Relaxed structures from a DFT study of an ordered monolayer of the phosphonic acid C8H19O3P (R-PO(OH)2 → RPO3H* + ½ H2, R = octyl) on bare Ag(111)

They can include metastable forms, forms that only their symmetry keeps from distorting, and reference structures, such as a clean host or a free molecule. Many lattices were held, and may come from another functional. Learned potentials proposed many of the starting structures, and made any amorphous part.

A slab (12 Ag, 8 C, 18 H, 3 O and 1 P atoms), relaxed in rev-vdW-DF2 with the first 6 atoms held:
42
Lattice="-4.3238 2.4964 0 0 -4.9927 0 0 0 42" pbc="T T F"
Ag 0 -3.328 1
Ag -1.441 -0.832 1
Ag -2.882 1.664 1
Ag -2.883 -1.664 3.354
Ag 0 -1.664 3.354
Ag -1.441 0.832 3.354
Ag -1.452 -2.494 5.721
Ag -2.859 -0.001 5.748
Ag -4.321 2.491 5.733
Ag -4.321 -0.884 8.003
Ag -2.872 -3.322 8.087
Ag -1.456 -0.831 8.132
O -0.638 -2.41 9.943
O -3.311 -2.997 10.421
H -2.928 -1.388 10.785
O -2.658 -0.418 10.897
P -3.866 0.645 10.859
H -1.232 -3.629 12.44
C -0.17 -1.746 12.549
H -1.041 -1.071 12.504
C -0.557 -3.104 13.141
H -3.978 -1.241 13.233
H -3.721 1.246 13.163
H -2.15 -2.365 14.403
C -1.224 -2.963 14.51
H -2.202 0.096 14.506
H -0.567 -2.375 15.181
C -1.555 0.696 15.175
H -0.624 0.107 15.296
H -3.166 1.444 16.41
C -2.234 0.858 16.535
H -3.213 -1.073 16.568
H -1.586 -3.527 17.196
C -2.558 -0.466 17.223
H -1.626 -1.054 17.34
H -4.156 0.285 18.468
C -3.222 -0.295 18.589
H -4.195 -2.246 18.656
H -2.569 0.317 19.237
C -3.528 -1.624 19.276
H -2.604 -2.202 19.446
H -4.017 -1.477 20.252

A slab (12 Ag, 8 C, 18 H, 3 O and 1 P atoms), relaxed in rev-vdW-DF2 with the first 6 atoms held:
42
Lattice="-4.3238 2.4964 0 0 -4.9927 0 0 0 42" pbc="T T F"
Ag 0 -3.328 1
Ag -1.441 -0.832 1
Ag -2.882 1.664 1
Ag -2.883 -1.664 3.354
Ag 0 -1.664 3.354
Ag -1.441 0.832 3.354
Ag -1.452 -2.493 5.735
Ag -2.88 0.004 5.734
Ag -0.001 -0.001 5.74
Ag -0.014 -3.34 8.027
Ag -2.888 -3.317 8.085
Ag -1.433 -0.83 8.095
O -0.011 -3.073 10.207
O -2.766 1.489 10.367
H -2.09 -1.853 10.673
O -1.849 -0.875 10.663
P -3.142 0.099 10.865
H -0.178 -4.221 12.596
C -3.471 0.175 12.641
H -0.008 -1.634 12.73
H -2.615 0.658 13.145
H -2.891 -1.806 13.32
C -3.806 -1.185 13.265
H -1.023 -2.932 14.578
C -0.1 -3.54 14.657
H -1.101 -0.467 14.659
H -3.742 -0.467 15.313
C -0.435 0.119 15.322
H -3.836 2.013 15.428
H -2.026 0.877 16.576
H -2.09 -1.641 16.722
C -1.098 0.283 16.69
H -0.439 -4.111 17.347
C -1.43 -1.04 17.377
H -0.502 -1.635 17.492
H -3.025 -0.284 18.624
C -2.093 -0.867 18.744
H -3.069 -2.817 18.813
C -2.401 -2.194 19.432
H -1.437 -0.256 19.391
H -1.479 -2.773 19.604
H -2.89 -2.045 20.408

A slab (12 Ag, 8 C, 18 H, 3 O and 1 P atoms), relaxed in rev-vdW-DF2 with the first 6 atoms held:
42
Lattice="-4.3238 2.4964 0 0 -4.9927 0 0 0 42" pbc="T T F"
Ag 0 -3.328 1
Ag -1.441 -0.832 1
Ag -2.882 1.664 1
Ag -2.883 -1.664 3.354
Ag 0 -1.664 3.354
Ag -1.441 0.832 3.354
Ag -1.441 -2.486 5.733
Ag -2.872 -0.007 5.741
Ag -0.007 -0.006 5.737
Ag -4.308 -0.828 8.032
Ag -2.885 1.651 8.046
Ag -1.437 -0.812 8.133
O -0.296 -3.427 10.247
O -1.309 -1.037 10.418
O -2.816 -3.086 10.476
H -3.555 -2.41 10.563
P -1.34 -2.49 10.852
C -1.229 -2.692 12.644
H -3.388 -0.133 12.582
H -1.4 -3.77 12.812
H -2.067 -2.152 13.122
C -4.204 0.226 13.236
H -4.127 1.33 13.236
H -4.097 -1.425 14.623
C -4.019 -0.32 14.654
H -1.856 -0.247 14.657
H -0.533 -2.477 15.295
C -2.695 0.066 15.309
H -2.624 1.169 15.382
H -2.58 -1.656 16.612
C -2.513 -0.553 16.694
H -0.35 -0.476 16.723
H -3.358 -0.251 17.343
C -1.197 -0.177 17.371
H -1.131 -4.068 17.46
H -1.075 -1.909 18.658
C -1.024 -0.808 18.753
H -3.17 1.791 18.826
H -1.879 -0.521 19.393
C -4.041 2.087 19.434
H -3.986 -1.814 19.577
H -3.937 1.613 20.424

A slab (28 Ag, 16 C, 36 H, 6 O and 2 P atoms), relaxed in rev-vdW-DF2 with the first 14 atoms held:
88
Lattice="-10.089 -2.4964 0 0 -4.9927 0 0 0 42" pbc="T T F"
Ag -7.206 -5.825 1
Ag -4.324 -5.825 1
Ag -8.648 -3.328 1
Ag -5.765 -3.328 1
Ag -2.882 -3.328 1
Ag 0 -3.328 1
Ag -1.441 -0.832 1
Ag -8.648 -6.657 3.354
Ag -7.206 -4.161 3.354
Ag -4.324 -4.161 3.354
Ag -1.441 -4.161 3.354
Ag -5.765 -1.664 3.354
Ag -2.883 -1.664 3.354
Ag 0 -1.664 3.354
Ag -8.679 -5.004 5.735
Ag -5.792 -5.004 5.701
Ag -2.901 -5.006 5.748
Ag -7.247 -2.503 5.698
Ag -4.352 -2.499 5.719
Ag -1.469 -2.511 5.726
Ag -0.025 -0.026 5.752
Ag -7.271 -5.86 8.037
Ag -5.791 -3.294 7.984
Ag -4.335 -5.801 8.079
Ag -8.702 -3.361 8.122
Ag -0.028 -3.351 8.093
Ag -2.927 -3.325 8.055
Ag -1.459 -0.838 8.098
O -5.759 -5.51 9.904
O -7.211 -3.391 9.975
O -3.183 -2.923 10.336
O -1.37 -1.07 10.448
H -1.039 -4.452 10.783
P -6.406 -4.424 10.791
O -0.733 -3.486 10.807
P -1.904 -2.392 11.001
H -4.5 -3.353 11.13
H -7.951 -6.065 11.411
O -5.301 -3.691 11.663
H -9.079 -3.811 11.891
C -7.471 -5.252 11.985
H -3.271 -5.346 12.489
H -6.804 -5.734 12.722
C -8.533 -4.384 12.664
C -2.187 -2.222 12.775
H -4.301 -1.727 12.886
H -9.272 -5.068 13.116
C -3.331 -1.257 13.123
H -2.371 -3.227 13.197
H -1.237 -1.859 13.203
H -7.312 -2.71 13.32
H -9.766 -7.145 13.643
C -8.027 -3.434 13.748
H -4.526 -4.087 14.331
C -9.195 -2.706 14.416
H -7.46 -4.002 14.51
C -3.283 -0.852 14.597
H -2.324 -5.325 14.796
H -9.896 -3.461 14.823
H -5.393 -5.501 14.937
C -4.439 -4.943 15.028
H -8.138 -5.955 15.158
H -3.27 -1.762 15.23
H -0.537 -3.073 15.445
C -8.809 -6.745 15.546
C -10.031 -6.108 16.211
H -5.529 -2.682 16.227
H -8.222 -2.3 16.306
C -4.277 -4.432 16.46
H -3.322 -3.876 16.539
H -0.603 -4.414 16.593
H -6.375 -4.093 16.872
C -5.42 -3.533 16.928
H -9.047 -4.34 16.977
H -4.182 -5.293 17.151
H -1.477 -1.525 17.254
C -9.699 -5.15 17.355
C -0.861 -2.056 18
H -6.498 -6.23 18.138
H -9.106 -5.687 18.119
C -5.229 -3 18.348
H -1.49 -2.845 18.444
H -4.275 -2.441 18.399
H -7.333 -2.656 18.811
C -6.377 -2.104 18.81
H -0.608 -1.339 18.798
H -5.118 -3.853 19.044
H -6.212 -1.718 19.828

A slab (28 Ag, 16 C, 36 H, 6 O and 2 P atoms), relaxed in rev-vdW-DF2 with the first 14 atoms held:
88
Lattice="-10.089 -2.4964 0 0 -4.9927 0 0 0 42" pbc="T T F"
Ag -7.206 -5.825 1
Ag -4.324 -5.825 1
Ag -8.648 -3.328 1
Ag -5.765 -3.328 1
Ag -2.882 -3.328 1
Ag 0 -3.328 1
Ag -1.441 -0.832 1
Ag -8.648 -6.657 3.354
Ag -7.206 -4.161 3.354
Ag -4.324 -4.161 3.354
Ag -1.441 -4.161 3.354
Ag -5.765 -1.664 3.354
Ag -2.883 -1.664 3.354
Ag 0 -1.664 3.354
Ag -8.668 -4.986 5.739
Ag -5.794 -5.009 5.739
Ag -2.908 -5.024 5.702
Ag -0.007 -4.984 5.73
Ag -7.22 -2.505 5.749
Ag -4.358 -2.514 5.721
Ag -1.462 -2.518 5.697
Ag -2.934 -3.388 7.985
Ag -1.458 -0.822 7.995
Ag -4.363 -5.875 8.088
Ag -7.255 -5.833 8.088
Ag -8.686 -3.312 8.106
Ag -5.789 -3.343 8.078
Ag -0.03 -3.321 8.099
O -0.917 -1.785 10.026
O -5.721 -3.768 10.288
O -2.719 -3.622 10.259
O -7.563 -5.599 10.405
H -3.044 -5.216 10.645
O -8.184 -3.175 10.71
H -7.88 -2.207 10.726
O -3.329 -1.197 10.682
P -2.154 -2.295 10.773
P -7.008 -4.266 10.927
H -0.759 -4.416 12.103
H -9.758 -5.558 12.38
H -5.642 -6.259 12.535
C -1.766 -2.527 12.515
H -4.643 -4.829 12.745
C -6.765 -4.405 12.718
C -0.614 -3.516 12.731
H -2.692 -2.897 12.991
H -1.537 -1.545 12.967
C -5.579 -5.304 13.091
H -7.706 -4.795 13.145
H -6.628 -3.385 13.122
H -9.554 -3.29 13.875
C -0.517 -3.92 14.2
H -8.499 -6.921 14.261
H -4.412 -2.44 14.39
H -1.478 -4.378 14.509
C -9.471 -2.393 14.52
C -5.509 -5.584 14.594
H -3.391 -1.029 14.695
H -0.409 -3.013 14.827
H -6.46 -6.045 14.926
C -4.349 -1.506 14.983
H -5.43 -4.628 15.148
H -8.397 -4.67 15.763
C -9.474 -2.805 15.991
H -3.216 -3.711 16.224
H -7.37 -3.288 16.153
H -0.36 -0.78 16.23
C -8.347 -3.756 16.385
C -4.313 -1.861 16.47
H -9.423 -6.889 16.622
H -2.198 -2.314 16.585
C -3.162 -2.794 16.845
H -5.273 -2.336 16.754
H -4.248 -5.926 17.07
H -7.288 -6.023 17.674
C -8.386 -4.146 17.864
H -2.039 -5.05 18.084
H -9.363 -4.615 18.087
H -6.27 -4.627 18.084
C -7.255 -5.091 18.263
C -3.152 -3.187 18.323
H -1.025 -3.649 18.484
H -8.344 -3.23 18.482
H -4.115 -3.667 18.576
C -2 -4.124 18.682
H -3.096 -2.272 18.942
H -7.308 -5.364 19.329
H -2.023 -4.41 19.746

A slab (28 Ag, 16 C, 36 H, 6 O and 2 P atoms), relaxed in rev-vdW-DF2 with the first 14 atoms held:
88
Lattice="-10.089 -2.4964 0 0 -4.9927 0 0 0 42" pbc="T T F"
Ag -7.206 -5.825 1
Ag -4.324 -5.825 1
Ag -8.648 -3.328 1
Ag -5.765 -3.328 1
Ag -2.882 -3.328 1
Ag 0 -3.328 1
Ag -1.441 -0.832 1
Ag -8.648 -6.657 3.354
Ag -7.206 -4.161 3.354
Ag -4.324 -4.161 3.354
Ag -1.441 -4.161 3.354
Ag -5.765 -1.664 3.354
Ag -2.883 -1.664 3.354
Ag 0 -1.664 3.354
Ag -8.677 -5.008 5.739
Ag -5.792 -5.024 5.702
Ag -2.89 -4.983 5.731
Ag -7.24 -2.513 5.721
Ag -4.345 -2.518 5.698
Ag -1.462 -2.49 5.738
Ag -0.014 -0.009 5.748
Ag -4.344 -5.815 7.995
Ag -5.818 -3.387 7.984
Ag -7.247 -5.874 8.087
Ag -8.673 -3.343 8.078
Ag -2.915 -3.32 8.101
Ag -0.05 -3.336 8.088
Ag -1.482 -0.815 8.105
O -3.801 -1.791 10.026
O -8.608 -3.767 10.289
O -5.608 -3.623 10.257
O -0.361 -3.103 10.403
H -5.927 -5.216 10.645
O -6.212 -6.19 10.685
H -0.678 -4.704 10.725
O -0.982 -0.679 10.709
P -5.04 -2.298 10.773
P -9.895 -4.266 10.926
H -3.652 -4.426 12.098
H -2.557 -3.077 12.377
H -8.527 -6.258 12.529
C -4.652 -2.535 12.515
H -7.53 -4.828 12.746
C -9.653 -4.407 12.718
C -3.503 -3.529 12.728
H -5.578 -2.903 12.991
H -4.419 -1.555 12.969
C -8.466 -5.305 13.088
H -9.518 -3.387 13.124
H -0.505 -2.304 13.143
H -2.354 -0.808 13.865
C -3.406 -3.937 14.196
H -1.3 -4.442 14.259
H -7.3 -2.446 14.379
C -2.273 -4.908 14.514
H -4.369 -4.394 14.503
C -8.398 -5.591 14.591
H -6.28 -6.029 14.695
H -3.298 -3.03 14.824
H -9.349 -6.054 14.919
C -7.238 -6.507 14.978
H -8.32 -4.637 15.15
H -1.198 -2.195 15.749
C -2.28 -5.326 15.983
H -6.109 -3.726 16.212
H -3.254 -0.808 16.216
H -0.176 -0.812 16.151
C -1.153 -1.284 16.376
C -7.208 -1.877 16.463
H -2.233 -4.42 16.618
H -5.092 -2.331 16.585
H -8.168 -2.353 16.741
C -6.058 -2.812 16.838
H -7.144 -5.945 17.069
H -0.091 -3.555 17.656
C -1.197 -1.683 17.852
H -4.938 -5.072 18.069
H -9.17 -4.654 18.079
H -2.173 -2.157 18.067
C -6.054 -3.213 18.313
C -0.064 -2.627 18.251
H -3.928 -3.673 18.486
H -1.161 -0.771 18.476
H -7.019 -3.695 18.56
C -4.903 -4.151 18.674
H -6.003 -2.301 18.938
H -0.121 -2.906 19.314
H -4.933 -4.444 19.735

A slab (28 Ag, 16 C, 36 H, 6 O and 2 P atoms), relaxed in rev-vdW-DF2 with the first 14 atoms held:
88
Lattice="-10.089 -2.4964 0 0 -4.9927 0 0 0 42" pbc="T T F"
Ag -7.206 -5.825 1
Ag -4.324 -5.825 1
Ag -8.648 -3.328 1
Ag -5.765 -3.328 1
Ag -2.882 -3.328 1
Ag 0 -3.328 1
Ag -1.441 -0.832 1
Ag -8.648 -6.657 3.354
Ag -7.206 -4.161 3.354
Ag -4.324 -4.161 3.354
Ag -1.441 -4.161 3.354
Ag -5.765 -1.664 3.354
Ag -2.883 -1.664 3.354
Ag 0 -1.664 3.354
Ag -8.661 -5.009 5.689
Ag -5.792 -5.01 5.743
Ag -7.224 -2.524 5.73
Ag -1.497 -2.508 5.703
Ag -0.031 -0.028 5.698
Ag -2.918 -4.993 5.767
Ag -4.345 -2.51 5.769
Ag -0.03 -3.392 7.939
Ag -7.262 -5.842 8.052
Ag -4.368 -5.847 8.124
Ag -8.661 -3.35 8.056
Ag -5.797 -3.362 8.098
Ag -1.522 -0.82 8.059
Ag -2.927 -3.343 8.174
O -0.195 -1.789 9.752
O -7.563 -6.358 10.326
O -2.302 -3.158 10.372
O -5.737 -3.191 10.475
O -5.107 -5.751 10.658
H -5.38 -4.774 10.717
H -9.098 -6.374 10.796
P -0.919 -2.688 10.793
P -6.255 -1.847 10.973
O -10.075 -6.455 11.057
H -2.233 -5.13 11.773
C -0.998 -1.827 12.38
H -3.128 -1.469 12.496
H -0.049 -1.269 12.475
C -2.191 -0.89 12.576
H -7.388 -4.891 12.712
C -6.453 -1.862 12.782
H -8.503 -6.213 13.025
H -6.727 -2.887 13.087
H -0.996 -2.611 13.159
H -5.455 -1.661 13.209
C -7.495 -5.838 13.275
H -3.288 -3.444 13.499
C -2.098 -5.202 13.942
H -1.136 -4.653 14.004
H -4.21 -4.781 14.191
C -3.244 -4.243 14.263
H -8.577 -3.721 14.56
H -2.044 -0.983 14.733
C -7.42 -5.537 14.772
H -9.524 -5.126 15.048
H -6.445 -5.07 15.008
C -8.556 -4.614 15.217
H -7.454 -6.48 15.352
H -4.255 -1.83 15.361
C -3.1 -3.639 15.662
H -2.128 -3.11 15.729
H -5.198 -3.195 15.969
C -4.22 -2.682 16.066
H -9.666 -7.362 16.365
H -3.04 -4.46 16.403
C -8.481 -4.154 16.672
H -7.522 -3.627 16.844
H -0.51 -1.275 16.893
C -9.642 -3.236 17.056
H -5.24 -5.321 17.242
H -8.466 -5.035 17.343
C -4.066 -2.153 17.494
H -3.09 -1.64 17.583
C -5.188 -6.196 17.912
H -6.169 -1.706 17.87
H -0.72 -3.446 18.175
H -4.023 -3.009 18.193
C -9.586 -2.73 18.497
H -8.635 -2.187 18.655
H -1.633 -4.856 18.753
H -5.046 -5.824 18.939
C -0.675 -4.318 18.85
H -9.561 -3.595 19.186
H -0.606 -3.942 19.882

A slab (16 Ag, 8 C, 18 H, 3 O and 1 P atoms), relaxed in rev-vdW-DF2 with the first 8 atoms held:
46
Lattice="-5.7651 0 0 0 -4.9927 0 0 0 42" pbc="T T F"
Ag -2.882 -3.328 1
Ag 0 -3.328 1
Ag -4.324 -0.832 1
Ag -1.441 -0.832 1
Ag -4.324 -4.161 3.354
Ag -1.441 -4.161 3.354
Ag -2.883 -1.664 3.354
Ag 0 -1.664 3.354
Ag -2.884 -4.975 5.724
Ag -0.001 -4.979 5.703
Ag -4.337 -2.494 5.742
Ag -1.447 -2.49 5.726
Ag -1.436 -0.861 8.007
Ag -5.762 -3.326 8.087
Ag -2.921 -3.304 8.074
Ag -4.314 -0.825 8.053
O -0.692 -4.843 9.977
O -2.555 -3.085 10.382
H -2.688 -1.466 10.847
P -1.841 -4.353 10.874
O -2.952 -0.503 11.015
H -0.265 -2.146 11.889
H -4.9 -3.485 12.088
C -1.194 -4.019 12.523
C -0.03 -3.015 12.533
H -0.89 -4.979 12.977
H -2.043 -3.64 13.12
H -4.483 -0.706 13.4
H -3.407 -2.049 13.76
C -5.511 -2.537 13.959
C -4.343 -1.559 14.092
H -0.662 -2.058 14.36
H -5.331 -3.414 14.61
H -3.136 -4.213 15.039
H -2.07 -0.578 15.41
C -4.18 -1.052 15.527
C -3.013 -0.085 15.719
H -5.12 -0.554 15.84
H -4.059 -1.915 16.209
H -1.765 -2.752 16.655
H -0.734 -4.126 17.106
C -2.87 -4.569 17.155
C -1.686 -3.618 17.333
H -3.806 -4.061 17.453
H -2.761 -0.439 17.838
H -1.623 -3.233 18.363

A slab (16 Ag, 8 C, 18 H, 3 O and 1 P atoms), relaxed in rev-vdW-DF2 with the first 8 atoms held:
46
Lattice="-5.7651 0 0 0 -4.9927 0 0 0 42" pbc="T T F"
Ag -2.882 -3.328 1
Ag 0 -3.328 1
Ag -4.324 -0.832 1
Ag -1.441 -0.832 1
Ag -4.324 -4.161 3.354
Ag -1.441 -4.161 3.354
Ag -2.883 -1.664 3.354
Ag 0 -1.664 3.354
Ag -5.752 -4.985 5.741
Ag -2.875 -4.988 5.728
Ag -4.329 -2.483 5.712
Ag -1.441 -2.487 5.724
Ag -2.905 -3.36 8.013
Ag -1.403 -0.81 8.049
Ag -0.008 -3.325 8.079
Ag -4.311 -0.844 8.094
O -3.376 -2.482 10.077
O -1.466 -0.75 10.386
H -1.291 -4.156 10.73
O -0.997 -3.183 10.768
P -2.131 -2.049 10.859
H -3.393 -1.051 12.549
C -2.613 -1.835 12.59
H -3.119 -2.763 12.915
H -0.851 -0.667 13.101
H -0.106 -3.066 13.153
C -1.488 -1.445 13.561
C -0.624 -2.621 14.023
H -1.284 -3.412 14.43
H -1.95 -0.977 14.451
H -4.02 -3.887 14.747
H -4.692 -1.448 14.682
C -5.366 -2.225 15.089
C -4.537 -3.404 15.601
H -0.125 -1.751 15.943
H -5.214 -4.175 16.015
H -2.826 -2.245 16.248
H -2.167 -4.671 16.319
C -3.507 -3.013 16.661
C -2.683 -4.194 17.173
H -4.025 -2.532 17.514
H -3.364 -4.963 17.583
H -0.948 -3.048 17.839
C -1.653 -3.8 18.232
H -1.065 -4.668 18.569
H -2.144 -3.362 19.118

A slab (16 Ag, 8 C, 18 H, 3 O and 1 P atoms), relaxed in rev-vdW-DF2 with the first 8 atoms held:
46
Lattice="-5.7651 0 0 0 -4.9927 0 0 0 42" pbc="T T F"
Ag -2.882 -3.328 1
Ag 0 -3.328 1
Ag -4.324 -0.832 1
Ag -1.441 -0.832 1
Ag -4.324 -4.161 3.354
Ag -1.441 -4.161 3.354
Ag -2.883 -1.664 3.354
Ag 0 -1.664 3.354
Ag -5.759 -4.989 5.726
Ag -4.323 -2.481 5.723
Ag -1.442 -2.485 5.702
Ag -2.87 0 5.742
Ag -0.008 -3.361 8.004
Ag -2.893 -3.326 8.053
Ag -4.286 -0.811 8.074
Ag -1.444 -0.836 8.088
O -0.737 -2.365 9.978
O -4.636 -0.609 10.385
H -4.5 -3.984 10.841
P -5.348 -1.879 10.872
O -4.233 -3.021 11
H -1.175 -4.689 11.904
H -2.291 -1.046 12.113
C -0.222 -1.561 12.527
C -1.395 -0.568 12.55
H -0.515 -2.526 12.976
H -5.138 -1.178 13.12
H -2.71 -3.26 13.425
H -3.779 -4.608 13.788
C -1.671 -0.092 13.978
C -2.844 -4.113 14.116
H -0.756 -4.599 14.372
H -1.842 -0.97 14.631
H -4.045 -1.774 15.058
H -5.115 -3.129 15.43
C -3.006 -3.606 15.551
C -4.172 -2.637 15.74
H -2.066 -3.11 15.865
H -3.13 -4.468 16.234
H -5.41 -0.301 16.672
H -0.686 -1.672 17.108
C -4.318 -2.125 17.174
C -5.499 -1.17 17.345
H -3.381 -1.619 17.474
H -4.432 -2.985 17.858
H -5.57 -0.789 18.376
